Relaxed structures: Pm-3m LaMg(111) on Cmce KO(111)

3 cells of LaMg(111) on 2 of KO(111), with [11-2] along [10-1]; the film is strained by −0.8% and −4.9% in the plane and +1.4% along its normal. The learned potential PET-MAD placed the film on the substrate, for up to three pairs of terminations. DFT then relaxed up to 6 Å on each side of the interface, with the rest of the substrate held and the rest of the film rigid, and the same atoms of each slab alone.

The interface (40 K, 18 La, 18 Mg and 40 O atoms), relaxed in r2SCAN+rVV10:
116
Lattice="4.6252 8.017 0 -4.9752 8.017 0 0 0 44.8" pbc="T T F"
K -0.99 3.9 6.504
K -1.164 11.917 6.504
K -2.613 7.412 7.016
K 2.187 7.412 7.016
O 1.415 4.815 7.06
O 1.24 12.832 7.06
O -1.145 9.549 7.649
O 3.655 9.549 7.649
O -0.094 0.316 7.793
O -0.269 8.333 7.793
O -2.529 5.035 8.287
O 2.272 5.035 8.287
K -3.556 10.454 8.316
K 1.245 10.454 8.316
K -0.103 5.983 9.009
K -0.278 14 9.009
K -1.068 9.031 10.232
K 3.733 9.031 10.232
K -2.456 4.49 10.923
K 2.344 4.49 10.923
O -3.454 9.953 10.93
O 1.346 9.953 10.93
O -0.967 6.648 11.453
O 3.834 6.648 11.453
O -0.083 5.428 11.604
O -0.258 13.445 11.604
K -3.377 7.585 12.14
K 1.424 7.585 12.14
O -2.571 10.147 12.135
O 2.229 10.147 12.135
K 0.014 3.055 12.838
K -0.161 11.072 12.838
K -0.889 6.15 14.062
K -1.064 14.167 14.062
O -3.279 7.075 14.765
O 1.521 7.075 14.765
K -2.474 9.637 14.76
K 2.327 9.637 14.76
O -0.792 3.777 15.296
O -0.967 11.794 15.296
O 0.092 2.557 15.448
O -0.083 10.574 15.448
K 1.599 4.715 15.984
O -2.396 7.276 15.978
O 2.404 7.276 15.978
K 1.424 12.732 15.984
K -4.786 8.202 16.682
K 0.014 8.202 16.682
K -0.714 3.279 17.906
K -0.889 11.296 17.906
O 1.696 4.205 18.609
K -2.299 6.767 18.603
K 2.502 6.767 18.603
O 1.521 12.222 18.609
O -0.792 8.924 19.14
O 4.009 8.924 19.14
O -0.148 15.682 19.243
O 0.084 7.72 19.36
K -3.206 9.807 19.709
O -2.247 4.374 19.843
K 1.57 9.861 19.802
O -2.385 12.433 19.802
K 0.281 5.388 20.522
K -0.024 13.321 20.454
K 4.078 8.265 21.7
K -0.776 8.611 21.794
O -3.229 9.236 22.146
K -1.418 3.416 22.205
K -2.39 11.648 22.543
O 1.498 9.656 22.767
O -0.799 13.919 22.871
O -0.67 5.767 23.053
K -2.942 6.916 23.219
O 0.45 4.784 23.315
K 1.72 7.128 23.645
O 2.164 9.845 24.087
O -0.693 14.804 24.087
K 0.32 11.976 24.297
K 0.722 1.643 24.354
Mg -0.55 5.221 25.057
O -1.919 10.852 25.079
Mg -1.119 9.232 25.899
Mg -0.917 14.75 26.075
La 2.373 9.892 26.367
La -2.721 11.853 26.79
La -2.374 6.566 27.398
Mg 0.906 7.007 27.451
Mg 0.673 1.195 28.125
Mg 0.376 11.997 28.181
La -0.866 4.243 28.921
La 3.625 6.628 29.306
La -1.067 9.153 29.341
Mg 2.161 9.455 30.092
Mg 2.214 3.854 30.352
Mg -2.774 6.572 30.511
La 0.613 1.249 31.535
La 0.496 6.594 31.535
La 0.379 11.939 31.535
Mg -1.046 3.922 32.695
Mg 3.696 6.594 32.695
Mg -1.163 9.266 32.695
La 2.105 3.893 33.77
La -2.753 6.565 33.77
La 1.988 9.238 33.77
Mg 0.52 1.193 35.049
Mg 0.403 6.538 35.049
Mg 0.286 11.882 35.049
La -1.177 3.843 36.199
La 3.565 6.515 36.199
La -1.293 9.187 36.199
Mg 1.963 3.8 37.138
Mg -2.896 6.473 37.138
Mg 1.846 9.145 37.138
La 0.382 1.1 38.364
La 0.265 6.445 38.364
La 0.149 11.79 38.364

The strained slab of Pm-3m LaMg(111) alone (18 La and 18 Mg atoms), relaxed in r2SCAN+rVV10:
36
Lattice="4.6252 8.017 0 -4.9752 8.017 0 0 0 25.6" pbc="T T F"
Mg -0.88 4.057 6.613
Mg 3.811 6.709 6.616
Mg -1.005 9.366 6.633
La 2.249 3.985 7.644
La -2.643 6.664 7.622
La 2.138 9.367 7.634
Mg 0.652 1.299 8.538
Mg 0.528 6.655 8.482
Mg 0.412 11.987 8.553
La -1.024 3.97 9.882
La 3.69 6.635 9.883
La -1.15 9.292 9.889
Mg 2.135 3.936 10.983
Mg -2.741 6.612 10.972
Mg 2.015 9.299 10.976
La 0.555 1.252 12.123
La 0.439 6.596 12.123
La 0.322 11.941 12.123
Mg -1.103 3.924 13.283
Mg 3.639 6.596 13.283
Mg -1.22 9.269 13.283
La 2.048 3.895 14.358
La -2.811 6.568 14.358
La 1.931 9.24 14.358
Mg 0.463 1.195 15.637
Mg 0.346 6.54 15.637
Mg 0.229 11.885 15.637
La -1.234 3.845 16.787
La 3.508 6.517 16.787
La -1.35 9.19 16.787
Mg 1.906 3.803 17.726
Mg -2.953 6.475 17.726
Mg 1.789 9.147 17.726
La 0.325 1.103 18.952
La 0.208 6.447 18.952
La 0.091 11.792 18.952

The interface (40 K, 18 La, 18 Mg and 40 O atoms), relaxed in r2SCAN+rVV10:
116
Lattice="4.6252 8.017 0 -4.9752 8.017 0 0 0 46.08" pbc="T T F"
K -0.99 3.9 6.946
K -1.164 11.917 6.946
O 1.415 4.815 7.502
K -2.613 7.412 7.458
K 2.187 7.412 7.458
O 1.24 12.832 7.502
O -1.145 9.549 8.091
O 3.655 9.549 8.091
O -0.094 0.316 8.235
O -0.269 8.333 8.235
O -2.529 5.035 8.729
O 2.272 5.035 8.729
K -3.556 10.454 8.758
K 1.245 10.454 8.758
K -0.103 5.983 9.451
K -0.278 14 9.451
K -1.068 9.031 10.675
K 3.733 9.031 10.675
K -2.456 4.49 11.365
K 2.344 4.49 11.365
O -3.454 9.953 11.372
O 1.346 9.953 11.372
O -0.967 6.648 11.895
O 3.834 6.648 11.895
O -0.083 5.428 12.047
O -0.258 13.445 12.047
K -3.377 7.585 12.583
K 1.424 7.585 12.583
O -2.571 10.147 12.577
O 2.229 10.147 12.577
K 0.014 3.055 13.28
K -0.161 11.072 13.28
K -0.889 6.15 14.504
K -1.064 14.167 14.504
O -3.279 7.075 15.208
O 1.521 7.075 15.208
K -2.474 9.637 15.202
K 2.327 9.637 15.202
O -0.792 3.777 15.738
O -0.967 11.794 15.738
O 0.092 2.557 15.89
O -0.083 10.574 15.89
K 1.599 4.715 16.426
O -2.396 7.276 16.421
O 2.404 7.276 16.421
K 1.424 12.732 16.426
K -4.786 8.202 17.124
K 0.014 8.202 17.124
K -0.714 3.279 18.348
K -0.889 11.296 18.348
K -2.299 6.767 19.046
K 2.502 6.767 19.046
O 1.696 4.205 19.051
O 1.521 12.222 19.051
O -0.792 8.924 19.582
O 4.009 8.924 19.582
O 0.125 7.746 19.707
O -4.728 7.724 19.893
O -2.382 12.43 20.223
O -2.276 4.43 20.285
K 1.608 9.918 20.315
K -3.206 9.892 20.379
K 0.127 5.348 20.806
K -0.028 13.268 20.942
K -0.55 8.488 22.148
K 3.92 8.795 22.409
K -2.347 12.442 22.744
O -0.793 6.081 23.051
K -3.227 6.871 23.09
K -2.188 3.957 23.24
O -2.765 9.498 23.169
O 1.608 9.5 23.237
O 0.177 4.97 23.291
O 3.433 6.792 23.715
O 0.068 12.603 23.848
K 1.029 7.16 24.48
O -2.409 8.824 24.473
O 2.318 9.734 24.53
K 0.773 2.943 24.774
K -0.256 10.342 24.816
La -0.843 13.788 25.378
La -2.188 7.933 26.572
La 2.764 9.949 26.756
Mg 1.247 12.945 28.022
Mg 1.216 7.43 28.089
Mg -3.476 10.519 28.139
La -0.328 10.183 29.118
La -0.494 15.69 29.054
La -0.396 4.891 29.2
Mg -2.102 12.911 30.002
Mg -1.989 7.579 30.193
Mg 2.773 10.214 30.306
La 1.181 7.505 31.427
La -3.645 10.251 31.442
La 1.047 12.899 31.389
Mg -0.405 4.846 32.538
Mg 4.337 7.518 32.538
Mg -0.521 10.191 32.538
La 2.795 4.846 33.699
La -2.063 7.519 33.699
La 2.679 10.191 33.699
Mg 1.216 2.149 34.798
Mg 1.099 7.494 34.798
Mg 0.982 12.838 34.798
La -0.481 4.8 35.959
La 4.261 7.472 35.959
La -0.597 10.145 35.959
Mg 2.684 4.773 37.292
Mg -2.175 7.445 37.292
Mg 2.567 10.118 37.292
La 1.094 2.072 38.202
La 0.977 7.417 38.202
La 0.861 12.762 38.202
Mg -0.621 4.712 39.146
Mg 4.121 7.385 39.146
Mg -0.737 10.057 39.146

The strained slab of Pm-3m LaMg(111) alone (18 La and 18 Mg atoms), relaxed in r2SCAN+rVV10:
36
Lattice="4.6252 8.017 0 -4.9752 8.017 0 0 0 25.6" pbc="T T F"
La -1.804 7.601 6.69
La 2.88 10.358 6.68
La -1.86 13.057 6.682
Mg -3.477 10.323 7.739
Mg 1.382 7.643 7.845
Mg 1.263 12.979 7.919
La -0.21 4.903 8.917
La -0.397 10.242 8.921
La -0.472 15.644 8.91
Mg -1.946 7.536 10.049
Mg 2.768 10.26 10.041
Mg -2.035 12.941 10.041
La 1.215 7.555 11.204
La -3.637 10.231 11.156
La 1.098 12.897 11.234
Mg -0.373 4.856 12.343
Mg -0.49 10.2 12.343
Mg -0.607 15.545 12.343
La -2.032 7.528 13.504
La 2.71 10.2 13.504
La -2.148 12.873 13.504
Mg 1.131 7.503 14.603
Mg -3.728 10.175 14.603
Mg 1.014 12.848 14.603
La -0.449 4.81 15.765
La 4.293 7.482 15.765
La -0.566 10.154 15.765
Mg 2.715 4.782 17.097
Mg -2.143 7.455 17.097
Mg 2.598 10.127 17.097
La 1.125 2.082 18.007
La 1.009 7.427 18.007
La 0.892 12.771 18.007
Mg -0.589 4.722 18.951
Mg 4.153 7.394 18.951
Mg -0.706 10.066 18.951
